Relaxed structures from a DFT study of these cases:
- bis(tert-butylimido)bis(dimethylamido)molybdenum adsorbed on a full inhibitor layer of (dimethylamino)trimethylsilane (bound by SiMe3(NMe2) + H* → SiC3H9* + C2H7N; 2.7 per nm²) on amorphous Al2O3 with 7.2 OH per nm²
- the reaction O-[C3H9Si]* + Mo(NtBu)2(NMe2)2 → O-Mo(NtBu)2(NMe2)* + [C3H9Si]NMe2 (Mo(NtBu)2(NMe2)2 = bis(tert-butylimido)bis(dimethylamido)molybdenum) at a full inhibitor layer of (dimethylamino)trimethylsilane (bound by SiMe3(NMe2) + H* → SiC3H9* + C2H7N; 2.7 per nm²) on amorphous Al2O3 with 7.2 OH per nm²
- the reaction O-H* + Mo(NtBu)2(NMe2)2 → O-Mo(NtBu)2(NMe2)* + HNMe2 (Mo(NtBu)2(NMe2)2 = bis(tert-butylimido)bis(dimethylamido)molybdenum) at a full inhibitor layer of (dimethylamino)trimethylsilane (bound by SiMe3(NMe2) + H* → SiC3H9* + C2H7N; 2.7 per nm²) on amorphous Al2O3 with 7.2 OH per nm²
- bis(tert-butylimido)bis(dimethylamido)molybdenum adsorbed on a full inhibitor layer of (dimethylamino)trimethylsilane (bound by SiMe3(NMe2) + H* → SiC3H9* + C2H7N; 2.7 per nm²), less one molecule per cell, on amorphous Al2O3 with 7.2 OH per nm²
- the reaction O-H* + Mo(NtBu)2(NMe2)2 → O-Mo(NtBu)2(NMe2)* + HNMe2 (Mo(NtBu)2(NMe2)2 = bis(tert-butylimido)bis(dimethylamido)molybdenum) at a full inhibitor layer of (dimethylamino)trimethylsilane (bound by SiMe3(NMe2) + H* → SiC3H9* + C2H7N; 2.7 per nm²), less one molecule per cell, on amorphous Al2O3 with 7.2 OH per nm²
- the reaction O-[C3H9Si]* + Mo(NtBu)2(NMe2)2 → O-Mo(NtBu)2(NMe2)* + [C3H9Si]NMe2 (Mo(NtBu)2(NMe2)2 = bis(tert-butylimido)bis(dimethylamido)molybdenum) at a full inhibitor layer of (dimethylamino)trimethylsilane (bound by SiMe3(NMe2) + H* → SiC3H9* + C2H7N; 2.7 per nm²), less one molecule per cell, on amorphous Al2O3 with 7.2 OH per nm²

They can include metastable forms and reference structures, such as a clean host or a free molecule. Learned potentials proposed many of the starting structures, and made any amorphous part.

A slab (Al36C21H68MoN4O61Si3), relaxed in r2SCAN+rVV10 with the first 52 atoms held:
194
Lattice="10.3634 0 0 -0.0736 10.699 0 0 0 35" pbc="T T F"
H 0.559 4.656 6
H 9.607 0.713 6.199
H 5.632 10.403 6.731
O 0.467 5.129 6.829
O 9.748 10.666 6.761
H 9.216 6.821 7.071
O 5.081 10.394 7.52
H 5.85 3.325 7.611
H 1.074 0.032 7.696
O 8.667 6.339 7.703
O 9.895 2.857 7.856
O 7.309 9.059 7.923
O 7.394 1.112 8.008
O 5.21 2.731 8.013
O 2.407 3.369 8.13
Al 9.449 4.684 8.081
Al 1.776 5.05 8.104
O 2.843 6.349 8.106
Al 8.641 10.293 8.097
O 1.708 0.529 8.281
Al 1.059 2.227 8.485
Al 5.694 1.061 8.626
O 7.882 4.029 8.639
O 9.609 8.793 8.656
Al 8.473 2.212 8.85
Al 5.698 9.097 8.78
Al 8.071 7.672 8.858
O 3.776 9.044 9.201
Al 3.864 3.176 9.336
O 0.419 4.942 9.326
O 9.387 0.712 9.424
Al 3.141 7.388 9.432
O 4.031 1.361 9.509
O 6.329 7.542 9.528
Al 2.936 10.63 9.5
O 5.972 10.427 9.972
Al 6.879 4.149 10.114
O 0.801 2.328 10.245
O 5.134 4.168 10.174
Al 10.305 8.272 10.16
O 1.593 7.613 10.329
O 9.011 7.104 10.36
O 7.605 2.534 10.503
O 2.728 4.054 10.619
Al 0.226 0.58 10.739
O 4.096 6.629 10.674
Al 0.954 4.024 10.781
O 1.936 10.629 10.955
O 7.274 5.504 11.122
Al 5.875 6.843 11.183
O 9.971 9.604 11.252
Al 4.009 4.947 11.604
Al 5.873 10.121 11.641
Al 8.893 5.921 11.704
O 10.063 4.54 11.957
Al 8.001 1.813 12.093
Al 1.993 7.286 12.077
O 9.722 1.312 12.205
O 6.368 8.46 12.2
O 4.378 10.545 12.5
O 6.866 0.552 12.588
O 2.472 5.659 12.551
O 5.239 5.969 12.613
O 0.282 7.439 12.671
Al 2.541 10.402 12.698
O 4.499 3.593 12.791
Al 10.091 9.141 12.903
O 2.741 8.538 13.072
O 7.609 3.118 13.178
O 2.289 1.441 13.29
O 8.625 5.914 13.512
O 0.876 10.238 13.546
Al 0.343 1.215 13.731
Al 3.503 2.547 13.777
Al 6.011 3.345 13.799
Al 9.692 4.322 13.833
Al 7.076 8.54 13.881
Al 5.356 0.242 14.037
O 8.824 8.603 13.962
Al 2.255 5.411 14.282
Al 5.152 6.157 14.314
O 0.222 2.871 14.396
Al 9.956 7.04 14.439
O 5.058 1.918 14.49
O 0.55 5.511 14.531
O 2.572 3.728 14.745
H 1.607 3.344 14.778
O 3.507 6.557 14.848
O 6.511 7.157 14.784
O 6.608 10.011 14.819
O 9.354 0.844 14.944
O 6.038 4.726 14.921
Al 2.856 8.336 14.944
O 3.843 10.02 14.897
Al 7.654 5.621 15.097
O 1.01 8.02 15.189
O 8.645 4.139 15.361
Al 9.233 2.498 15.826
H 3.772 10.232 15.841
Al 7.991 10.684 15.777
O 8.865 6.749 15.94
H 2.192 1.35 16.114
H 0.901 8.137 16.142
H 8.538 7.59 16.315
O 7.654 1.607 16.495
O 3.04 8.464 16.701
H 3.501 2.292 16.844
H 1.125 5.066 16.835
O 8.349 9.443 16.928
C 2.579 1.752 17.058
H 5.934 7.124 17.146
H 4.688 5.861 17.249
O 10.177 2.478 17.271
H 7.375 1.804 17.407
H 5.482 3.079 17.505
H 7.534 4.259 17.556
H 0.598 0.088 17.748
H 2.823 0.89 17.683
C 1.601 4.658 17.73
H 2.666 4.903 17.713
C 5.109 6.736 17.749
H 1.081 9.119 17.728
H 5.559 9.891 17.832
Si 1.264 2.822 17.899
Si 3.858 8.094 18.05
C 0.463 9.831 18.272
Si 9.022 9.426 18.434
C 5.455 3.065 18.605
H 1.16 5.18 18.585
H 9.149 6.932 18.578
C 4.845 9.585 18.604
C 7.577 4.223 18.653
H 5.53 6.392 18.696
H 4.208 10.44 18.84
H 4.938 2.159 18.926
H 4.857 3.933 18.927
H 8.631 4.117 18.92
H 7.205 5.185 19.032
N 6.811 3.078 19.14
H 1.678 7.415 19.071
H 8.763 1.03 19.247
C 8.74 7.74 19.191
H 7.673 7.546 19.333
H 0.928 9.955 19.254
C 2.692 7.579 19.436
C 8.387 0.045 19.539
H 7.297 0.093 19.55
H 5.426 9.351 19.502
C 1.28 2.442 19.728
H 1.258 1.372 19.939
H 3.021 6.649 19.902
H 0.399 2.89 20.196
H 2.172 2.862 20.203
H 9.219 7.69 20.174
H 2.643 8.34 20.221
H 8.638 10.564 20.569
H 5.175 6.783 20.737
H 4.11 0.096 21.062
Mo 6.944 3.055 21.158
H 3.538 4.836 21.163
H 8.913 5.23 21.38
H 0.097 4.449 21.75
N 6.123 4.504 21.706
N 6.206 1.601 21.789
N 8.786 3.179 21.834
C 5.391 6.794 21.805
H 6.186 9.663 21.814
H 3.513 1.52 21.926
H 6.414 7.147 21.947
C 4.025 0.563 22.044
C 9.395 4.487 22.015
C 3.786 4.906 22.224
H 0.153 2.102 22.349
H 4.708 7.498 22.286
C 5.229 5.392 22.399
H 8.998 1.192 22.462
C 9.457 2.164 22.627
C 5.412 0.77 22.659
H 3.66 3.917 22.667
H 3.085 5.596 22.7
H 3.343 10.618 22.685
C 6.064 10.127 22.793
H 9.32 4.821 23.06
H 7.053 10.273 23.231
H 5.497 9.449 23.434
H 9.405 2.401 23.7
C 5.606 5.429 23.885
C 5.283 1.43 24.035
H 4.739 2.371 23.953
H 6.635 5.774 24
H 5.524 4.436 24.328
H 6.272 1.637 24.449
H 4.947 6.112 24.427
H 4.744 0.775 24.724

A slab (Al36C21H68MoN4O61Si3), relaxed in r2SCAN+rVV10 with the first 52 atoms held:
194
Lattice="10.3634 0 0 -0.0736 10.699 0 0 0 35" pbc="T T F"
H 0.559 4.656 6
H 9.607 0.713 6.199
H 5.632 10.403 6.731
O 0.467 5.129 6.829
O 9.748 10.666 6.761
H 9.216 6.821 7.071
O 5.081 10.394 7.52
H 5.85 3.325 7.611
H 1.074 0.032 7.696
O 8.667 6.339 7.703
O 9.895 2.857 7.856
O 7.309 9.059 7.923
O 7.394 1.112 8.008
O 5.21 2.731 8.013
O 2.407 3.369 8.13
Al 9.449 4.684 8.081
Al 1.776 5.05 8.104
O 2.843 6.349 8.106
Al 8.641 10.293 8.097
O 1.708 0.529 8.281
Al 1.059 2.227 8.485
Al 5.694 1.061 8.626
O 7.882 4.029 8.639
O 9.609 8.793 8.656
Al 8.473 2.212 8.85
Al 5.698 9.097 8.78
Al 8.071 7.672 8.858
O 3.776 9.044 9.201
Al 3.864 3.176 9.336
O 0.419 4.942 9.326
O 9.387 0.712 9.424
Al 3.141 7.388 9.432
O 4.031 1.361 9.509
O 6.329 7.542 9.528
Al 2.936 10.63 9.5
O 5.972 10.427 9.972
Al 6.879 4.149 10.114
O 0.801 2.328 10.245
O 5.134 4.168 10.174
Al 10.305 8.272 10.16
O 1.593 7.613 10.329
O 9.011 7.104 10.36
O 7.605 2.534 10.503
O 2.728 4.054 10.619
Al 0.226 0.58 10.739
O 4.096 6.629 10.674
Al 0.954 4.024 10.781
O 1.936 10.629 10.955
O 7.274 5.504 11.122
Al 5.875 6.843 11.183
O 9.971 9.604 11.252
Al 4.009 4.947 11.604
Al 5.878 10.119 11.639
Al 8.889 5.926 11.7
O 10.065 4.556 11.951
Al 8.002 1.813 12.093
Al 1.999 7.283 12.086
O 9.722 1.307 12.202
O 6.373 8.454 12.19
O 4.383 10.543 12.499
O 6.87 0.547 12.592
O 2.476 5.652 12.567
O 5.24 5.968 12.613
O 0.293 7.455 12.684
Al 2.549 10.396 12.7
O 4.486 3.602 12.811
Al 10.096 9.152 12.902
O 2.757 8.531 13.082
O 7.591 3.114 13.173
O 2.293 1.445 13.297
O 8.631 5.946 13.503
O 0.89 10.239 13.535
Al 0.368 1.225 13.718
Al 3.498 2.552 13.797
Al 6.006 3.345 13.813
Al 9.708 4.359 13.822
Al 7.08 8.526 13.866
Al 5.366 0.242 14.032
O 8.828 8.63 13.97
Al 2.263 5.402 14.304
Al 5.149 6.153 14.315
O 0.206 2.89 14.35
Al 9.969 7.062 14.449
O 5.05 1.914 14.502
O 0.559 5.528 14.534
O 2.577 3.716 14.806
O 6.51 7.154 14.778
O 6.608 9.987 14.807
O 9.408 0.841 14.942
H 1.62 3.345 14.853
O 6.038 4.73 14.932
O 3.514 6.551 14.864
O 3.84 10.033 14.896
Al 2.864 8.334 14.96
Al 7.653 5.642 15.088
O 1.018 8.032 15.214
O 8.641 4.172 15.331
Al 9.226 2.522 15.746
Al 8.025 10.663 15.708
H 3.773 10.255 15.836
O 8.868 6.765 15.937
H 0.935 8.114 16.174
O 7.597 1.622 16.283
H 8.565 7.596 16.349
O 3.05 8.449 16.713
O 8.435 9.507 16.922
H 6.998 1.891 16.981
H 0.712 5.564 16.996
O 10.153 2.586 17.19
H 6.211 7.918 17.179
H 2.155 4.66 17.501
H 5.277 6.475 17.643
H 5.181 10.666 17.611
H 0.593 0.554 17.733
H 1.174 9.604 17.66
C 1.179 5.032 17.828
C 5.517 7.509 17.915
Si 3.955 8.529 18.057
H 3.618 0.285 18.23
H 8.336 4.954 18.187
C 0.527 10.278 18.226
C 4.42 10.334 18.329
Si 0.07 3.638 18.396
Si 9.157 9.626 18.407
H 1.348 5.748 18.635
H 9.805 7.23 18.571
H 6.029 7.477 18.881
C 8.801 4.356 18.977
H 8.242 1.096 19.092
C 9.222 7.929 19.176
H 0.985 10.41 19.211
H 5.521 3.449 19.262
H 8.106 3.558 19.255
H 8.231 7.493 19.314
H 4.832 10.505 19.327
H 1.799 2.227 19.428
C 8.239 0.08 19.495
H 2.945 6.792 19.48
C 3.041 7.878 19.549
H 3.905 4.102 19.603
H 7.129 10.449 19.593
H 2.041 8.299 19.674
C 0.901 2.731 19.794
H 8.921 5.006 19.846
H 4.291 2.433 20.049
C 4.692 3.445 19.978
H 0.24 1.965 20.209
H 9.699 7.984 20.16
H 8.667 0.128 20.501
H 6.586 5.359 20.528
H 3.615 8.092 20.455
H 1.203 3.392 20.61
H 4.979 6.028 20.874
H 2.676 0.729 21.041
H 0.803 5.873 21.119
H 7.118 2.951 21.229
C 5.75 5.343 21.231
C 5.178 3.924 21.351
H 2.927 9.81 21.693
C 3.04 0.18 21.911
C 6.251 2.973 21.893
H 0.338 0.67 22.013
H 5.852 1.962 21.979
H 9.655 4.171 22.002
H 2.315 6.222 21.981
H 4.078 0.466 22.092
C 1.274 5.93 22.115
H 6.104 5.693 22.203
N 4.067 3.961 22.264
H 0.577 9.739 22.641
H 0.759 6.727 22.671
N 1.178 4.663 22.806
C 0.723 0.107 22.864
H 6.579 3.3 22.882
C 10.165 4.244 22.975
C 2.181 0.503 23.135
N 2.224 1.912 23.416
Mo 2.742 3.591 23.355
H 10.115 3.271 23.461
H 9.604 4.968 23.585
H 0.1 0.325 23.733
H 2.614 9.368 24.181
C 2.636 10.446 24.36
H 4.716 5.518 24.527
H 3.737 0.047 24.574
N 3.357 4.055 25.165
H 2.024 10.665 25.237
C 4.357 5.062 25.449
H 5.217 4.622 25.978
H 2.159 2.633 26.131
H 3.95 5.856 26.091
C 2.883 3.409 26.371
H 3.716 2.95 26.924
H 2.402 4.134 27.044

A slab (Al36C9H38O61Si3), relaxed in r2SCAN+rVV10 with the first 52 atoms held:
147
Lattice="10.3634 0 0 -0.0736 10.699 0 0 0 27.5" pbc="T T F"
H 0.559 4.656 6
H 9.607 0.713 6.199
H 5.632 10.403 6.731
O 0.467 5.129 6.829
O 9.748 10.666 6.761
H 9.216 6.821 7.071
O 5.081 10.394 7.52
H 5.85 3.325 7.611
H 1.074 0.032 7.696
O 8.667 6.339 7.703
O 9.895 2.857 7.856
O 7.309 9.059 7.923
O 7.394 1.112 8.008
O 5.21 2.731 8.013
O 2.407 3.369 8.13
Al 9.449 4.684 8.081
Al 1.776 5.05 8.104
O 2.843 6.349 8.106
Al 8.641 10.293 8.097
O 1.708 0.529 8.281
Al 1.059 2.227 8.485
Al 5.694 1.061 8.626
O 7.882 4.029 8.639
O 9.609 8.793 8.656
Al 8.473 2.212 8.85
Al 5.698 9.097 8.78
Al 8.071 7.672 8.858
O 3.776 9.044 9.201
Al 3.864 3.176 9.336
O 0.419 4.942 9.326
O 9.387 0.712 9.424
Al 3.141 7.388 9.432
O 4.031 1.361 9.509
O 6.329 7.542 9.528
Al 2.936 10.63 9.5
O 5.972 10.427 9.972
Al 6.879 4.149 10.114
O 0.801 2.328 10.245
O 5.134 4.168 10.174
Al 10.305 8.272 10.16
O 1.593 7.613 10.329
O 9.011 7.104 10.36
O 7.605 2.534 10.503
O 2.728 4.054 10.619
Al 0.226 0.58 10.739
O 4.096 6.629 10.674
Al 0.954 4.024 10.781
O 1.936 10.629 10.955
O 7.274 5.504 11.122
Al 5.875 6.843 11.183
O 9.971 9.604 11.252
Al 4.009 4.947 11.604
Al 5.877 10.123 11.642
Al 8.892 5.924 11.705
O 10.066 4.548 11.959
Al 8.006 1.815 12.091
Al 1.993 7.287 12.084
O 9.728 1.315 12.203
O 6.37 8.452 12.186
O 4.376 10.534 12.505
O 6.872 0.555 12.579
O 2.469 5.655 12.551
O 5.237 5.967 12.613
O 0.285 7.448 12.684
Al 2.538 10.392 12.7
O 4.496 3.595 12.799
Al 10.088 9.146 12.903
O 2.747 8.53 13.088
O 7.61 3.116 13.18
O 2.29 1.439 13.3
O 8.629 5.932 13.513
O 0.879 10.238 13.537
Al 0.36 1.222 13.722
Al 3.5 2.55 13.784
Al 6.013 3.333 13.806
Al 9.7 4.345 13.835
Al 7.069 8.517 13.862
Al 5.331 0.23 14.044
O 8.817 8.623 13.969
Al 2.258 5.404 14.281
Al 5.148 6.143 14.315
O 0.216 2.882 14.388
O 5.046 1.91 14.495
O 0.557 5.526 14.54
Al 9.963 7.056 14.46
H 1.607 3.344 14.798
O 2.57 3.723 14.764
O 6.504 7.148 14.782
O 6.585 9.982 14.781
O 9.388 0.835 14.935
O 6.042 4.718 14.922
O 3.506 6.544 14.851
O 3.824 10.022 14.92
Al 2.858 8.322 14.971
Al 7.652 5.628 15.099
O 1.007 8.046 15.216
O 8.648 4.159 15.356
Al 7.989 10.666 15.685
Al 9.213 2.507 15.782
O 8.857 6.766 15.945
H 3.771 10.224 15.867
H 0.886 8.213 16.161
H 2.276 1.496 16.338
O 7.57 1.62 16.277
H 8.53 7.605 16.323
O 3.074 8.416 16.727
H 1.216 5.076 16.848
O 8.317 9.483 16.896
H 7.029 1.849 17.034
H 5.945 6.907 17.14
C 2.518 1.871 17.338
H 3.446 2.445 17.263
O 10.077 2.471 17.269
H 4.588 5.778 17.326
H 0.659 10.403 17.526
H 5.821 9.7 17.608
C 5.108 6.623 17.783
C 1.397 4.72 17.865
H 2.702 0.998 17.968
Si 1.079 2.883 18.036
Si 3.976 8.101 18.04
H 0.874 8.73 18.069
H 2.414 4.991 18.159
C 0.396 9.683 18.305
C 5.061 9.586 18.386
Si 8.907 9.552 18.435
H 4.474 10.507 18.443
H 0.706 5.269 18.511
H 5.525 6.282 18.734
H 8.824 7.1 18.77
H 8.729 1.263 18.888
H 0.851 10.027 19.236
H 7.241 0.398 19.345
C 8.331 0.351 19.342
C 8.441 7.971 19.309
H 5.584 9.477 19.339
H 2.122 7.087 19.383
H 7.359 7.856 19.399
C 2.95 7.772 19.571
C 0.935 2.518 19.864
H 2.537 8.691 19.988
H 0.785 1.455 20.061
H 0.093 3.058 20.301
H 3.584 7.319 20.338
H 8.865 7.946 20.317
H 8.662 0.333 20.385
H 1.84 2.833 20.392

A slab (Al36C9H38O61Si3), relaxed in r2SCAN+rVV10 with the first 52 atoms held:
147
Lattice="10.3634 0 0 -0.0736 10.699 0 0 0 27.5" pbc="T T F"
H 0.559 4.656 6
H 9.607 0.713 6.199
H 5.632 10.403 6.731
O 0.467 5.129 6.829
O 9.748 10.666 6.761
H 9.216 6.821 7.071
O 5.081 10.394 7.52
H 5.85 3.325 7.611
H 1.074 0.032 7.696
O 8.667 6.339 7.703
O 9.895 2.857 7.856
O 7.309 9.059 7.923
O 7.394 1.112 8.008
O 5.21 2.731 8.013
O 2.407 3.369 8.13
Al 9.449 4.684 8.081
Al 1.776 5.05 8.104
O 2.843 6.349 8.106
Al 8.641 10.293 8.097
O 1.708 0.529 8.281
Al 1.059 2.227 8.485
Al 5.694 1.061 8.626
O 7.882 4.029 8.639
O 9.609 8.793 8.656
Al 8.473 2.212 8.85
Al 5.698 9.097 8.78
Al 8.071 7.672 8.858
O 3.776 9.044 9.201
Al 3.864 3.176 9.336
O 0.419 4.942 9.326
O 9.387 0.712 9.424
Al 3.141 7.388 9.432
O 4.031 1.361 9.509
O 6.329 7.542 9.528
Al 2.936 10.63 9.5
O 5.972 10.427 9.972
Al 6.879 4.149 10.114
O 0.801 2.328 10.245
O 5.134 4.168 10.174
Al 10.305 8.272 10.16
O 1.593 7.613 10.329
O 9.011 7.104 10.36
O 7.605 2.534 10.503
O 2.728 4.054 10.619
Al 0.226 0.58 10.739
O 4.096 6.629 10.674
Al 0.954 4.024 10.781
O 1.936 10.629 10.955
O 7.274 5.504 11.122
Al 5.875 6.843 11.183
O 9.971 9.604 11.252
Al 4.009 4.947 11.604
Al 5.877 10.124 11.643
Al 8.89 5.924 11.701
O 10.06 4.546 11.951
Al 8.008 1.814 12.091
Al 1.996 7.286 12.084
O 9.728 1.311 12.205
O 6.369 8.455 12.191
O 4.378 10.533 12.515
O 6.871 0.556 12.583
O 2.471 5.654 12.552
O 5.239 5.966 12.612
O 0.285 7.45 12.678
Al 2.539 10.39 12.699
O 4.499 3.593 12.801
Al 10.088 9.147 12.901
O 2.748 8.529 13.09
O 7.618 3.117 13.18
O 2.296 1.433 13.308
O 8.623 5.932 13.507
O 0.881 10.234 13.538
Al 0.363 1.218 13.727
Al 3.504 2.549 13.789
Al 6.018 3.332 13.807
Al 9.687 4.337 13.822
Al 7.073 8.519 13.868
O 8.821 8.621 13.968
Al 5.341 0.227 14.052
Al 2.253 5.4 14.284
Al 5.151 6.141 14.314
O 0.216 2.883 14.376
Al 9.963 7.05 14.444
O 5.052 1.908 14.5
O 0.549 5.518 14.518
H 1.6 3.341 14.791
O 2.566 3.719 14.767
O 6.504 7.149 14.785
O 6.601 9.987 14.795
O 9.4 0.841 14.946
O 6.045 4.717 14.923
O 3.51 6.535 14.851
O 3.847 10 14.938
Al 2.865 8.313 14.972
Al 7.654 5.63 15.099
O 1.016 8.019 15.213
O 8.65 4.162 15.355
Al 8.007 10.669 15.701
Al 9.229 2.516 15.789
O 8.866 6.764 15.937
H 3.815 10.18 15.89
H 0.918 8.084 16.173
O 7.594 1.623 16.298
H 8.553 7.601 16.331
H 2.443 1.659 16.563
O 3.07 8.381 16.731
H 0.729 5.216 16.819
O 8.37 9.499 16.914
H 7.035 1.862 17.039
H 5.981 6.998 17.179
O 10.117 2.521 17.261
H 4.703 5.78 17.388
C 2.591 2.142 17.535
H 3.473 2.783 17.457
H 2.299 5.231 17.647
H 0.634 0.215 17.655
C 1.251 4.933 17.735
H 5.654 9.809 17.701
C 5.163 6.67 17.826
H 1.078 9.235 17.787
Si 1.043 3.095 18.06
Si 3.932 8.067 18.072
H 2.807 1.348 18.253
C 0.473 10.009 18.26
Si 9.025 9.614 18.427
H 0.814 5.52 18.547
C 4.934 9.592 18.497
H 4.303 10.472 18.648
H 9.178 7.151 18.698
H 5.597 6.377 18.786
H 8.667 1.275 18.972
H 0.929 10.213 19.233
C 8.749 7.975 19.275
H 7.235 0.299 19.374
C 8.326 0.322 19.386
H 7.682 7.771 19.4
H 1.797 7.872 19.383
H 5.509 9.439 19.414
C 2.843 7.608 19.533
H 2.883 6.535 19.729
C 0.808 2.848 19.898
H 0.711 1.792 20.158
H 10.274 3.363 20.249
H 9.209 7.96 20.266
H 8.646 0.289 20.432
H 3.184 8.117 20.439
H 1.659 3.252 20.454

A slab (Al36C21H68MoN4O61Si3), relaxed in r2SCAN+rVV10 with the first 52 atoms held:
194
Lattice="10.3634 0 0 -0.0736 10.699 0 0 0 35" pbc="T T F"
H 0.559 4.656 6
H 9.607 0.713 6.199
H 5.632 10.403 6.731
O 0.467 5.129 6.829
O 9.748 10.666 6.761
H 9.216 6.821 7.071
O 5.081 10.394 7.52
H 5.85 3.325 7.611
H 1.074 0.032 7.696
O 8.667 6.339 7.703
O 9.895 2.857 7.856
O 7.309 9.059 7.923
O 7.394 1.112 8.008
O 5.21 2.731 8.013
O 2.407 3.369 8.13
Al 9.449 4.684 8.081
Al 1.776 5.05 8.104
O 2.843 6.349 8.106
Al 8.641 10.293 8.097
O 1.708 0.529 8.281
Al 1.059 2.227 8.485
Al 5.694 1.061 8.626
O 7.882 4.029 8.639
O 9.609 8.793 8.656
Al 8.473 2.212 8.85
Al 5.698 9.097 8.78
Al 8.071 7.672 8.858
O 3.776 9.044 9.201
Al 3.864 3.176 9.336
O 0.419 4.942 9.326
O 9.387 0.712 9.424
Al 3.141 7.388 9.432
O 4.031 1.361 9.509
O 6.329 7.542 9.528
Al 2.936 10.63 9.5
O 5.972 10.427 9.972
Al 6.879 4.149 10.114
O 0.801 2.328 10.245
O 5.134 4.168 10.174
Al 10.305 8.272 10.16
O 1.593 7.613 10.329
O 9.011 7.104 10.36
O 7.605 2.534 10.503
O 2.728 4.054 10.619
Al 0.226 0.58 10.739
O 4.096 6.629 10.674
Al 0.954 4.024 10.781
O 1.936 10.629 10.955
O 7.274 5.504 11.122
Al 5.875 6.843 11.183
O 9.971 9.604 11.252
Al 4.009 4.947 11.604
Al 8.887 5.918 11.698
Al 5.902 10.133 11.658
O 10.011 4.481 11.931
Al 8.004 1.823 12.098
Al 1.987 7.26 12.061
O 9.734 1.334 12.202
O 6.352 8.478 12.23
O 2.437 5.621 12.526
O 4.399 10.564 12.509
O 6.908 0.547 12.632
O 5.223 5.972 12.596
O 0.282 7.437 12.656
Al 2.58 10.369 12.737
O 4.557 3.597 12.783
Al 10.075 9.147 12.908
O 2.723 8.519 13.054
O 2.294 1.518 13.174
O 7.701 3.185 13.171
Al 0.532 1.341 13.548
O 8.563 5.916 13.48
O 0.824 10.307 13.568
Al 3.552 2.554 13.722
Al 6.076 3.323 13.85
Al 9.465 4.207 13.797
O 8.794 8.586 13.902
Al 7.048 8.599 13.955
Al 5.314 0.218 14.103
Al 2.168 5.369 14.255
Al 5.115 6.134 14.292
O 0.451 5.373 14.404
Al 9.925 6.975 14.372
O 5.049 1.914 14.483
O 10.265 2.632 14.537
O 2.592 3.686 14.738
O 3.459 6.475 14.791
O 6.452 7.161 14.774
O 3.558 10.154 14.781
O 6.019 4.732 14.908
Al 2.86 8.265 14.93
O 6.388 9.915 14.993
H 1.771 3.304 15.109
Al 7.595 5.729 15.11
O 1.039 7.882 15.165
O 8.554 4.272 15.405
H 3.325 10.457 15.672
O 7.854 1.459 15.772
H 1.075 10.409 15.779
O 8.858 6.825 15.889
Al 9.017 2.679 15.979
H 0.922 7.88 16.13
H 8.636 7.708 16.26
H 0.72 5.019 16.434
Al 7.329 10.669 16.536
O 3.27 8.341 16.61
H 4.169 3.082 16.729
O 8.676 9.551 16.748
C 1.037 0.062 16.804
H 0.794 1.127 16.818
H 6.17 8.225 16.844
H 2.196 4.292 17.141
H 5.611 4.7 17.347
H 1.908 10.628 17.338
H 4.293 1.426 17.376
C 1.278 4.844 17.353
H 6.372 2.264 17.544
O 9.759 2.776 17.512
C 4.375 2.485 17.627
Si 9.985 9.798 17.714
H 1.552 5.809 17.76
C 5.862 7.906 17.837
H 10.076 7.283 17.866
H 1.336 7.983 17.935
H 6.174 6.863 17.963
Si 4.008 8.095 18.045
O 6.621 0.246 18.068
N 5.709 2.739 18.15
C 6.038 4.156 18.201
H 7.119 4.264 18.185
C 0.295 8.126 18.229
H 3.616 2.718 18.374
H 3.582 5.644 18.412
H 8.805 5.702 18.395
Si 0.122 3.887 18.455
H 6.4 8.52 18.562
H 3.773 10.501 18.659
C 3.473 6.56 18.99
H 9.395 1.047 19.102
H 5.665 4.622 19.114
C 3.551 9.536 19.117
C 9.254 5.086 19.179
C 9.724 0.025 19.273
H 0.286 8.065 19.32
H 1.787 2.308 19.38
H 2.455 6.606 19.38
H 2.492 9.52 19.386
H 8.458 4.56 19.703
H 0.294 0.062 19.848
C 1.083 3.032 19.8
H 9.735 5.76 19.893
H 4.136 6.47 19.852
H 8.906 10.22 19.886
Mo 6.374 0.83 19.965
H 4.129 9.487 20.034
H 3.859 3.406 20.181
H 1.649 3.752 20.396
H 5.745 7.48 20.446
H 8.145 8.031 20.425
H 0.424 2.485 20.47
N 7.477 1.991 20.74
N 4.704 1.543 20.795
H 5.492 3.488 20.845
C 4.531 2.979 20.931
N 6.436 10.042 20.887
H 2.742 0.918 21.305
H 9.457 3.81 21.511
C 5.65 7.81 21.477
C 8.066 8.319 21.476
H 4.63 8.156 21.649
C 3.781 0.829 21.656
H 8.865 9.023 21.706
H 3.954 10.473 21.709
H 9.968 1.36 21.768
C 6.677 8.911 21.763
H 4.099 3.219 21.912
H 7.835 4.424 21.864
C 8.013 2.271 22.074
H 5.834 6.955 22.131
H 8.209 7.424 22.086
C 8.589 3.689 22.153
H 8.733 0.251 22.341
C 9.111 1.265 22.432
H 3.815 1.239 22.677
H 6.358 1.237 23.046
H 6.172 2.99 22.986
C 6.889 2.181 23.123
H 8.894 3.899 23.182
C 6.562 9.298 23.243
H 5.58 9.727 23.45
H 9.449 1.425 23.459
H 7.322 10.018 23.538
H 6.68 8.404 23.86
H 7.315 2.272 24.126
